Relaxed surfaces of Ag2TiHfAs2O10 (Pna21)

Miller indices refer to the conventional cell with roughly a = 12.9 Å, b = 6.5 Å, c = 10.7 Å. A slab's termination, or an adsorbate's site, needn't be the most stable one. Unless it was free, the lattice is the bulk crystal's, which may come from another functional.

A (100) slab (8 Ag, 8 As, 4 Hf, 40 O and 4 Ti atoms), relaxed in r2SCAN+rVV10 with the first 44 atoms held:
64
Lattice="6.4544 0 0 0 10.787 0 0 0 32.3313" pbc="T T F"
As 6.027 5.477 11.943
O 2.721 4 12.013
Hf 1.262 2.56 12.324
O 2.666 1.042 12.436
O 6.124 3.894 12.524
O 6.305 1.204 12.898
O 3.078 6.597 12.87
O 2.896 9.288 13.245
O 5.893 6.435 13.332
Hf 4.489 7.953 13.445
As 2.8 0.084 13.826
O 5.949 9.394 13.755
Ag 4.312 3.143 14.063
O 1.891 3.059 14.276
Ti 6.084 0.203 14.482
Ag 1.714 6.186 14.585
O 4.151 0.609 14.661
O 1.522 0.204 14.893
O 4.374 7.913 15.46
O 6.05 2.159 15.599
As 0.99 3.099 15.712
O 0.619 4.738 15.953
O 5.835 10.132 16.379
As 5.464 8.492 16.619
O 0.404 7.553 16.732
O 2.08 2.519 16.872
O 4.932 5.598 17.438
Ag 4.741 0.793 17.746
O 2.303 6.003 17.67
Ti 0.371 5.597 17.85
O 4.563 8.453 18.055
Ag 2.142 8.537 18.269
As 3.655 5.477 18.505
O 0.506 4 18.576
Hf 1.965 2.56 18.887
O 0.562 1.042 18.999
O 3.558 3.894 19.087
O 0.149 6.597 19.433
O 3.376 1.204 19.461
O 0.331 9.288 19.807
O 3.789 6.435 19.895
Hf 5.192 7.953 20.007
O 3.733 9.394 20.318
As 0.427 0.084 20.389
O 1.365 3.024 7.757
Ag 5.766 2.794 8.467
As 2.322 3.187 9.102
O 3.784 2.315 9.215
O 2.685 4.81 9.463
O 1.295 2.521 10.344
O 4.745 5.775 10.915
O 0.942 5.972 11.132
Ag 4.716 1.821 11.253
Ti 2.817 5.529 11.264
Ti 3.637 0.136 21.067
Ag 1.739 7.215 21.078
O 5.513 0.579 21.199
O 1.709 0.382 21.416
O 5.159 7.914 21.987
O 3.77 10.204 22.868
O 2.671 7.709 23.117
As 4.133 8.581 23.229
Ag 0.689 8.188 23.865
O 5.089 8.417 24.574

A (011) slab (16 Ag, 16 As, 8 Hf, 80 O and 8 Ti atoms), relaxed in r2SCAN+rVV10 with the first 56 atoms held:
128
Lattice="12.5705 0 0 0 13.1252 0 0 0 25.9128" pbc="T T F"
O 7.515 7.269 10.927
O 1.23 12.419 10.927
Hf 7.491 9.284 11.047
Hf 1.206 10.404 11.047
O 9.116 2.41 11.137
O 2.83 4.152 11.137
As 1.808 7.016 11.09
As 10.862 8.902 11.095
As 4.577 10.786 11.095
As 8.093 12.671 11.09
O 1.596 1.89 11.366
O 7.882 4.673 11.366
O 5.468 9.396 11.471
O 11.753 10.292 11.471
Hf 7.13 2.721 11.65
Hf 0.845 3.842 11.65
O 3.405 6.776 11.613
O 9.69 12.912 11.613
O 7.036 0.706 11.728
O 0.751 5.857 11.728
Ti 10.555 1.684 11.841
Ti 4.27 4.879 11.841
O 1.311 8.452 11.843
O 7.596 11.236 11.843
As 1.168 0.454 12.16
O 5.242 3.295 12.164
O 11.527 3.267 12.164
As 7.453 6.109 12.16
O 10.619 8.067 12.524
O 4.334 11.621 12.524
O 12.216 0.566 12.874
O 5.931 5.996 12.874
O 7.978 8.973 13.039
O 1.693 10.715 13.039
Ag 4.189 1.581 13.124
Ag 10.474 4.982 13.124
O 2.384 0.213 13.32
O 8.669 6.35 13.32
Ag 4.086 8.143 13.296
Ag 10.371 11.545 13.296
O 9.911 1.504 13.708
O 7.457 2.921 13.702
O 1.172 3.642 13.702
O 3.626 5.058 13.708
Ti 9.279 8.247 13.974
Ag 0.14 8.666 13.964
Ag 6.426 11.022 13.964
Ti 2.993 11.441 13.974
As 8.766 2.34 14.598
As 2.481 4.223 14.598
O 10.023 9.83 14.678
O 3.738 9.858 14.678
Ag 12.168 2.103 14.871
Ag 5.883 4.46 14.871
O 10.974 7.129 14.95
O 4.689 12.559 14.95
O 12.524 7.48 7.29
O 6.238 12.208 7.29
O 4.551 9.841 7.631
O 10.836 9.847 7.631
O 10.756 3.014 8.011
O 4.471 3.548 8.011
O 0.652 1.527 8.162
O 6.937 5.035 8.162
Ti 12.146 8.896 8.271
Ti 5.86 10.792 8.271
Ag 6.457 0.837 8.41
Ag 0.172 5.726 8.41
Ag 6.688 7.27 8.582
Ag 3.308 8.492 8.589
Ag 9.593 11.196 8.589
Ag 0.403 12.418 8.582
Ag 2.606 2.633 8.667
Ag 8.891 3.93 8.667
As 11.996 2.412 8.928
As 5.711 4.15 8.928
O 7.059 9.517 9.053
O 0.773 10.171 9.053
O 1.821 7.12 9.408
O 8.106 12.567 9.408
O 6.53 2.746 9.606
O 0.245 3.817 9.606
O 11.593 7.968 9.916
O 5.308 11.719 9.916
O 11.497 1.371 10.181
O 5.212 5.192 10.181
O 9.432 9.507 10.459
O 3.147 10.18 10.459
O 3.315 2.864 15.217
O 9.6 3.699 15.217
O 8.206 7.923 15.621
O 12.524 9.833 15.642
O 6.238 9.855 15.642
O 1.921 11.765 15.621
O 8.02 1.414 15.758
O 1.735 5.149 15.758
O 3.991 7.409 16.364
O 10.276 12.279 16.364
Hf 4.347 9.424 16.534
Hf 10.633 10.264 16.534
As 11.139 6.973 16.643
As 7.422 9.053 16.617
As 1.136 10.635 16.617
As 4.854 12.715 16.643
O 10.839 1.767 16.733
O 4.554 4.796 16.733
O 3.755 0.787 17.141
O 10.041 5.775 17.141
Hf 3.941 2.785 17.169
Hf 10.226 3.777 17.169
O 0.117 6.575 17.151
O 2.318 9.577 17.173
O 8.603 10.111 17.173
O 6.402 13.112 17.151
O 10.736 8.425 17.392
O 4.451 11.263 17.392
Ti 7.435 1.654 17.549
Ti 1.15 4.909 17.549
As 10.397 0.317 17.619
As 4.111 6.245 17.619
O 6.182 8.524 17.645
O 12.467 11.164 17.645
O 5.874 2.542 17.747
O 12.159 4.02 17.747
O 8.604 3.076 17.95
O 2.318 3.487 17.95
O 8.817 0.451 18.278
O 2.531 6.112 18.278
